Relaxed structures from a DFT study of the aqueous equilibrium C2H5NO2 ⇌ C2H4NO2⁻ + H⁺; ligand, in any protonation state: glycinate

They can include metastable forms and fragments. Learned potentials proposed many of the starting structures.

A dissolved species (2 C, 5 H, 1 N and 2 O atoms, singlet), relaxed in B3LYP-D4 in a continuum of water:
10
pbc="F F F"
N 0.607 -0.858 0.454
C 0.07 0.52 0.289
C -0.889 0.622 -0.908
O -1.378 1.762 -1.107
O -1.101 -0.422 -1.575
H -0.149 -1.543 0.588
H 1.137 -1.157 -0.375
H 0.92 1.201 0.151
H -0.453 0.794 1.215
H 1.235 -0.92 1.267

A dissolved species with 12 outer waters (2 C, 29 H, 1 N and 14 O atoms, singlet), relaxed in B3LYP-D4 in a continuum of water:
46
pbc="F F F"
N 1.502 1.02 1.414
C 0.685 2.222 1.153
C -0.4 1.983 0.102
O -0.993 3.001 -0.331
O -0.63 0.791 -0.242
H 0.935 0.206 1.722
H 2.019 0.708 0.563
H 1.346 3.035 0.824
H 0.204 2.534 2.092
H 2.195 1.194 2.175
O 1.813 0.384 -3.313
H 2.168 -0.22 -3.982
H 0.871 0.099 -3.178
O -3.157 2.621 -1.913
H -2.347 2.751 -1.348
H -3.439 3.514 -2.163
O -2.816 0.862 -3.964
H -2.535 1.35 -4.753
H -2.952 1.554 -3.267
O 2.829 -0.103 -0.845
H 3.796 -0.063 -0.883
H 2.512 0.088 -1.768
O 3.162 1.227 3.725
H 2.67 0.467 4.127
H 4.066 0.903 3.596
O -0.731 -2.73 -1.358
H -0.782 -1.95 -1.968
H -1.02 -3.497 -1.874
O -1.918 -1.396 0.8
H -1.562 -0.529 0.498
H -1.629 -2.009 0.087
O 0.457 -1.587 2.267
H 0.974 -1.984 1.521
H -0.467 -1.573 1.931
O 1.713 -2.527 0.014
H 2.132 -1.706 -0.33
H 0.902 -2.648 -0.528
O -4.671 -1.273 0.933
H -4.915 -1.731 1.751
H -3.686 -1.329 0.899
O 1.547 -0.786 4.635
H 1.136 -1.138 3.807
H 1.95 -1.554 5.067
O -0.719 -0.35 -2.671
H -0.756 0.149 -1.815
H -1.46 0.021 -3.21

A dissolved species with 12 outer waters (2 C, 29 H, 1 N and 14 O atoms, singlet), relaxed in B3LYP-D4 in a continuum of water:
46
pbc="F F F"
N -0.428 0.699 2.944
C -1.202 1.923 2.635
C -1.438 2.117 1.137
O -2.184 3.073 0.818
O -0.851 1.33 0.34
H -0.986 -0.174 2.762
H 0.459 0.646 2.396
H -0.648 2.795 3.013
H -2.165 1.877 3.16
H -0.173 0.683 3.938
O 0.207 -3.412 3.118
H 0.695 -3.02 2.352
H 0.724 -3.164 3.9
O -2.899 3.685 -1.747
H -2.663 3.455 -0.81
H -3.848 3.505 -1.819
O -1.911 -1.675 2.551
H -1.846 -1.712 1.574
H -1.239 -2.33 2.854
O -1.157 1.592 -2.314
H -1.815 2.318 -2.391
H -1.041 1.509 -1.328
O -1.123 -1.355 -0.109
H -1.276 -1.398 -1.08
H -1.029 -0.392 0.082
O 2.802 -2.036 -1.379
H 3.51 -2.696 -1.408
H 2.284 -2.221 -0.554
O 1.495 1.432 -3.1
H 1.482 0.491 -3.392
H 0.557 1.611 -2.86
O 1.281 -2.185 0.891
H 1.607 -1.326 1.25
H 0.409 -1.945 0.484
O -1.36 -1.059 -2.863
H -2.129 -1.331 -3.386
H -1.418 -0.072 -2.778
O 3 0.729 -0.875
H 2.435 1.087 -1.603
H 3.07 -0.227 -1.086
O 2.081 0.377 1.642
H 2.852 0.481 2.22
H 2.393 0.617 0.727
O 1.318 -1.312 -3.645
H 0.367 -1.341 -3.401
H 1.801 -1.648 -2.858

A dissolved species with 12 outer waters (2 C, 29 H, 1 N and 14 O atoms, singlet), relaxed in B3LYP-D4 in a continuum of water:
46
pbc="F F F"
N -1.528 -0.816 1.06
C -2.144 0.294 0.302
C -1.413 0.614 -1.003
O -1.486 1.79 -1.429
O -0.802 -0.33 -1.595
H -2.064 -1.007 1.942
H -1.501 -1.69 0.506
H -2.169 1.182 0.945
H -3.18 0.02 0.051
H -0.55 -0.563 1.333
O 1.099 0.057 1.643
H 1.493 -0.337 0.831
H 1.122 1.036 1.501
O 1.069 2.757 1.132
H 1.778 3.284 1.529
H 1.206 2.819 0.146
O -0.428 -0.072 -4.283
H -0.802 -0.89 -4.645
H -0.548 -0.147 -3.302
O -2.794 -1.294 3.523
H -2.062 -1.775 3.989
H -3.538 -1.914 3.506
O 3 0.983 -2.375
H 2.769 0.751 -3.307
H 2.667 0.225 -1.844
O 2.18 0.371 -4.944
H 1.233 0.156 -4.742
H 2.561 -0.456 -5.276
O -1.473 -2.939 -1.036
H -1.195 -2.066 -1.397
H -0.667 -3.477 -1.034
O 1.77 -0.981 -0.827
H 1.945 -1.927 -0.94
H 0.844 -0.841 -1.132
O 1.159 2.852 -1.565
H 1.805 2.18 -1.9
H 0.272 2.464 -1.705
O 1.494 -0.956 4.128
H 2.348 -1.413 4.158
H 1.422 -0.593 3.209
O -0.666 -2.512 4.726
H -0.509 -3.395 4.357
H 0.144 -1.988 4.495
O -1.541 3.815 0.536
H -1.651 3.151 -0.18
H -0.669 3.578 0.911

A dissolved species (2 C, 4 H, 1 N and 2 O atoms, charge -1, singlet), relaxed in B3LYP-D4 in a continuum of water:
9
pbc="F F F"
N 0.873 -0.792 -0.606
C -0.393 -0.23 -0.144
C -0.25 0.798 0.988
O 0.895 1.252 1.259
O -1.323 1.15 1.558
H 0.709 -1.38 -1.425
H 1.5 -0.045 -0.909
H -1.043 -1.042 0.22
H -0.966 0.288 -0.941

A dissolved species with 12 outer waters (2 C, 28 H, 1 N and 14 O atoms, charge -1, singlet), relaxed in B3LYP-D4 in a continuum of water:
45
pbc="F F F"
N -0.3 -0.654 -2.857
C -1.308 0.356 -2.536
C -1.014 1.14 -1.261
O 0.161 1.153 -0.796
O -1.989 1.763 -0.751
H -0.551 -1.113 -3.734
H 0.61 -0.217 -3.013
H -2.286 -0.133 -2.414
H -1.434 1.115 -3.333
O -0.892 -4.981 -1.9
H -0.142 -5.559 -1.697
H -0.639 -4.1 -1.522
O 1.553 3.044 0.774
H 0.985 2.483 0.201
H 2.366 2.497 0.888
O -0.216 -2.541 -0.884
H -0.859 -2.239 -0.198
H -0.242 -1.841 -1.613
O 2.444 -2.32 -0.198
H 1.476 -2.434 -0.366
H 2.506 -1.945 0.708
O 3.736 1.291 0.904
H 3.471 0.932 0.022
H 3.452 0.581 1.518
O -1.939 -1.657 1.108
H -2.669 -1.112 0.736
H -1.297 -1.004 1.471
O 2.688 0.179 -1.41
H 1.771 0.514 -1.278
H 2.649 -0.744 -1.065
O 0.095 0.087 1.809
H -0.016 0.903 2.357
H 0.18 0.438 0.895
O -0.061 2.572 2.99
H -0.927 2.806 2.576
H 0.593 2.838 2.299
O 2.569 -0.909 2.234
H 2.66 -1.293 3.119
H 1.638 -0.566 2.177
O -2.387 3.055 1.592
H -2.169 2.613 0.731
H -2.515 3.989 1.37
O -3.94 -0.037 -0.012
H -4.478 0.376 0.68
H -3.334 0.677 -0.322

A dissolved species with 12 outer waters (2 C, 28 H, 1 N and 14 O atoms, charge -1, singlet), relaxed in B3LYP-D4 in a continuum of water:
45
pbc="F F F"
N -0.176 -0.468 -3.243
C -1.11 0.245 -2.373
C -0.42 1.02 -1.258
O 0.789 1.342 -1.378
O -1.141 1.331 -0.257
H -0.692 -0.917 -4.003
H 0.476 0.185 -3.682
H -1.803 -0.475 -1.915
H -1.733 0.984 -2.914
O -3.586 -2.17 -0.934
H -3.615 -1.316 -0.427
H -4.328 -2.691 -0.595
O -0.109 0.083 2.009
H -0.473 0.53 1.211
H 0.363 0.808 2.481
O 4.09 0.044 0.892
H 4.465 0.007 1.785
H 3.312 -0.576 0.912
O -1.142 -3.175 0.022
H -0.437 -2.854 -0.58
H -1.985 -2.833 -0.351
O 0.98 -2.273 -1.607
H 1.385 -2.989 -2.118
H 0.594 -1.62 -2.286
O 2.535 2.314 0.535
H 1.853 2.003 -0.108
H 3.146 1.546 0.64
O -3.508 0.161 0.456
H -3.268 -0.119 1.369
H -2.685 0.597 0.12
O -2.565 -0.671 2.966
H -1.641 -0.396 2.742
H -2.832 -0.086 3.691
O 3.039 0.076 -2.4
H 2.837 -0.861 -2.254
H 2.221 0.529 -2.097
O 1.189 2.372 2.857
H 1.761 2.582 3.61
H 1.77 2.392 2.046
O 1.892 -1.537 0.916
H 1.598 -1.767 0.006
H 1.168 -0.985 1.294
O -0.959 3.549 1.405
H -0.258 3.286 2.034
H -0.995 2.792 0.777

A dissolved species with 12 outer waters (2 C, 28 H, 1 N and 14 O atoms, charge -1, singlet), relaxed in B3LYP-D4 in a continuum of water:
45
pbc="F F F"
N -1.201 -0.462 -2.882
C -2.173 -0.365 -1.794
C -1.65 0.396 -0.581
O -0.624 1.118 -0.703
O -2.316 0.269 0.49
H -1.632 -0.921 -3.687
H -0.924 0.47 -3.196
H -2.453 -1.377 -1.464
H -3.111 0.141 -2.092
O 3.061 -0.258 -2.604
H 2.517 0.572 -2.542
H 3.326 -0.318 -3.534
O 0.957 1.847 1.377
H 1.286 0.983 1.734
H 0.362 1.588 0.627
O 1.485 1.928 -2.301
H 1.953 2.451 -1.609
H 0.683 1.588 -1.842
O -3.12 3.63 3.453
H -3.28 3.507 4.401
H -2.537 2.873 3.198
O 1.647 -0.602 2.433
H 1.372 -1.269 1.761
H 0.94 -0.637 3.117
O -0.506 -0.536 4.226
H -0.276 -0.184 5.1
H -0.939 0.219 3.752
O 2.766 3.179 -0.159
H 2.154 2.737 0.486
H 2.593 4.128 -0.06
O 0.756 -2.48 0.59
H 0.83 -2.26 -0.382
H 1.17 -3.35 0.689
O 0.927 -1.916 -2.025
H 1.728 -1.381 -2.238
H 0.145 -1.364 -2.362
O 0.956 -4.386 -3.192
H 1.211 -4.258 -4.117
H 0.959 -3.475 -2.802
O -1.5 1.535 2.713
H -1.841 1.081 1.892
H -0.614 1.846 2.426
O -1.926 -2.365 1.43
H -2.169 -1.464 1.132
H -0.991 -2.456 1.143
